Relaxed structures: amorphous Zr89Al11 oxide

A learned potential made each cell by melting and quenching, and DFT then relaxed it at 0 K.

A cell of the glass, with its volume free (Al4O66Zr30), relaxed in r2SCAN+rVV10:
100
Lattice="10.5988 0 0 0 10.5988 0 0 0 10.5988" pbc="T T T"
Zr 7.438 5.584 0.09
O 2.591 0.875 0.214
O 10.222 2.368 0.199
O 5.501 6.796 0.193
O 7.607 1.348 0.358
O 9.364 9.939 0.395
Zr 1.773 8.031 0.54
O 10.444 7.408 0.59
O 6.371 9.238 0.651
O 3.548 9.246 0.832
O 2.743 6.318 0.868
O 4.913 1.731 1.102
O 1.469 3.675 1.098
O 4.095 4.2 1.44
O 6.824 4.024 1.795
O 8.243 6.372 1.811
Zr 5.139 8.023 1.898
Zr 7.667 10.266 1.918
Zr 2.81 0.149 2.213
Zr 10.492 2.655 2.172
O 0.862 0.892 2.327
O 1.342 8.742 2.435
Zr 2.479 4.859 2.547
Zr 5.199 2.934 2.71
Zr 9.94 7.248 2.663
O 9.08 1.064 2.775
O 9.156 9.097 2.824
O 5.635 6.316 3.01
O 6.448 1.123 3.129
O 0.68 5.754 3.071
O 6.511 8.901 3.069
O 3.534 1.718 3.21
O 4.027 9.329 3.306
Zr 7.43 5.287 3.404
O 9.117 3.588 3.517
O 3.104 6.731 3.53
O 1.242 3.299 3.618
Zr 10.479 10.32 3.785
O 3.838 4.14 4.006
O 9.068 6.161 4.202
O 1.95 10.461 4.229
Zr 7.912 1.874 4.35
O 6.541 3.569 4.442
Zr 2.449 8.42 4.563
Zr 10.523 4.669 4.774
Zr 4.581 5.885 4.843
O 0.275 8.394 4.826
Zr 5.646 9.744 4.781
O 7.675 10.256 4.828
Zr 2.612 1.89 5.051
O 6.659 5.979 5.317
O 4.308 0.484 5.432
O 9.699 1 5.354
O 4.531 8.026 5.46
O 1.417 3.505 5.987
O 6.963 1.733 6.131
O 2.889 6.104 6.101
O 0.066 6.033 6.226
O 9.327 3.689 6.31
O 1.453 0.876 6.422
Al 10.269 7.802 6.512
O 8.436 8.052 6.546
O 3.691 2.57 6.631
Zr 6.653 3.787 6.656
O 4.888 4.747 6.679
O 2.237 8.757 6.713
Al 7.225 6.809 6.764
Zr 8.262 10.344 6.771
Zr 0.021 2.117 7.028
O 6.15 9.904 6.982
Zr 2.86 4.357 7.306
Zr 4.864 0.988 7.38
O 10.303 9.48 7.421
Zr 3.76 7.578 7.465
O 7.749 5.308 7.574
O 5.862 7.328 7.749
Al 1.463 10.138 7.801
O 8.83 1.477 7.896
Zr 9.776 5.087 8.061
O 3.098 0.287 8.246
O 5.926 2.581 8.156
O 10.348 6.99 8.323
O 0.756 3.725 8.394
O 3.156 6.033 8.656
O 0.601 1.054 8.81
O 8.057 9.81 8.832
O 4.189 8.708 9.084
Zr 6.285 8.766 9.23
O 3.299 3.523 9.284
O 5.316 0.379 9.432
Zr 9.627 8.444 9.506
O 1.327 9.068 9.469
O 7.875 7.39 9.692
Zr 9.235 0.943 9.818
O 5.971 4.36 9.933
O 8.994 4.72 9.873
Al 3.639 10.29 9.85
Zr 1.654 2.513 10.027
Zr 6.002 2.26 10.223
Zr 4.154 5.257 10.303

A cell of the glass, with its volume free (Al4O68Zr31), relaxed in r2SCAN+rVV10:
103
Lattice="10.7633 0 0 0 10.7633 0 0 0 10.7633" pbc="T T T"
Zr 5.909 1.293 0.141
O 9.449 9.649 0.113
O 1.368 1.537 0.2
O 5.659 9.081 0.267
O 1.464 9.834 0.486
Zr 0.702 5.5 1.036
O 10.255 7.168 1.054
O 7.316 0.185 1.184
O 5.971 3.008 1.23
Zr 3.271 9.571 1.167
O 9.932 1.33 1.266
O 0.458 3.562 1.258
Zr 6.269 6.703 1.27
O 7.767 5.157 1.5
Zr 4.102 4 1.602
O 7.765 8.502 1.698
O 2.644 5.554 1.773
O 4.818 0.394 1.857
O 4.815 8.006 2.197
Zr 9.121 10.549 2.164
Zr 0.993 1.84 2.261
O 2.951 2.567 2.426
O 2.206 8.288 2.463
Zr 6.15 9.668 2.493
O 2.304 0.121 2.703
O 5.187 5.467 2.671
Zr 7.016 3.761 2.841
O 10.53 5.515 2.869
Zr 9.305 7.198 2.924
O 10.246 8.968 3.032
Zr 3.411 6.889 3.287
O 8.225 2.351 3.406
O 5.248 2.949 3.541
O 7.322 6.962 3.486
O 10.555 0.611 3.63
Zr 3.948 1.149 3.743
O 7.638 10.368 3.766
O 0.558 3.024 3.989
O 4.712 9.889 3.965
Zr 1.28 9.598 4.052
O 2.398 5.61 4.59
Zr 0.426 4.901 4.714
O 6.76 4.637 4.844
Al 6.393 6.392 4.833
Zr 9.589 2.034 4.881
O 10.17 6.857 4.935
O 4.735 6.967 5.036
O 2.555 8.23 4.987
O 3.401 2.666 5.152
O 2.659 0.18 5.259
O 5.622 1.121 5.288
Al 7.04 0.063 5.388
O 9.439 4.04 5.449
Zr 5.36 3.157 5.605
O 0.183 9.535 5.818
Zr 4.101 9.403 5.865
O 6.349 9.328 6.026
O 8.422 0.787 6.284
O 0.152 1.618 6.348
O 7.316 6.732 6.321
Zr 3.269 6.096 6.412
Zr 2.1 2.193 6.573
O 1.374 4.259 6.57
O 7.028 2.967 6.785
O 4.758 4.777 6.765
Zr 8.069 4.789 6.832
Zr 10.432 7.765 6.763
Al 7.264 8.307 7.108
O 1.426 6.797 7.333
O 8.874 8.895 7.501
O 4.295 10.506 7.5
Zr 10.553 10.744 7.532
O 3.763 7.91 7.55
O 9.661 6.021 7.653
O 3.524 2.73 7.907
O 1.681 0.66 8.062
O 9.098 3.619 8.232
Zr 7.759 1.936 8.414
Zr 0.573 5.003 8.392
O 0.46 8.938 8.501
O 6.81 4.974 8.568
O 3.123 5.529 8.571
O 6.428 8.386 8.622
Al 2.558 7.21 8.872
O 9.617 1.048 8.955
O 1.059 3.162 9.023
Zr 4.81 4.303 8.954
Zr 4.707 9.356 9.008
O 5.874 2.486 9.203
O 6.904 0.159 9.349
Zr 2.69 1.687 9.544
O 1.179 6.576 9.909
Zr 8.077 4.932 10.138
O 3.23 8.332 10.091
O 4.048 0.262 10.244
O 10.111 4.811 10.221
Zr 10.287 2.537 10.34
Zr 7.581 9.098 10.308
O 8.154 2.796 10.412
O 7.667 6.96 10.417
O 3.693 3.281 10.502
Zr 0.297 8.551 10.476
O 5.28 5.43 10.756
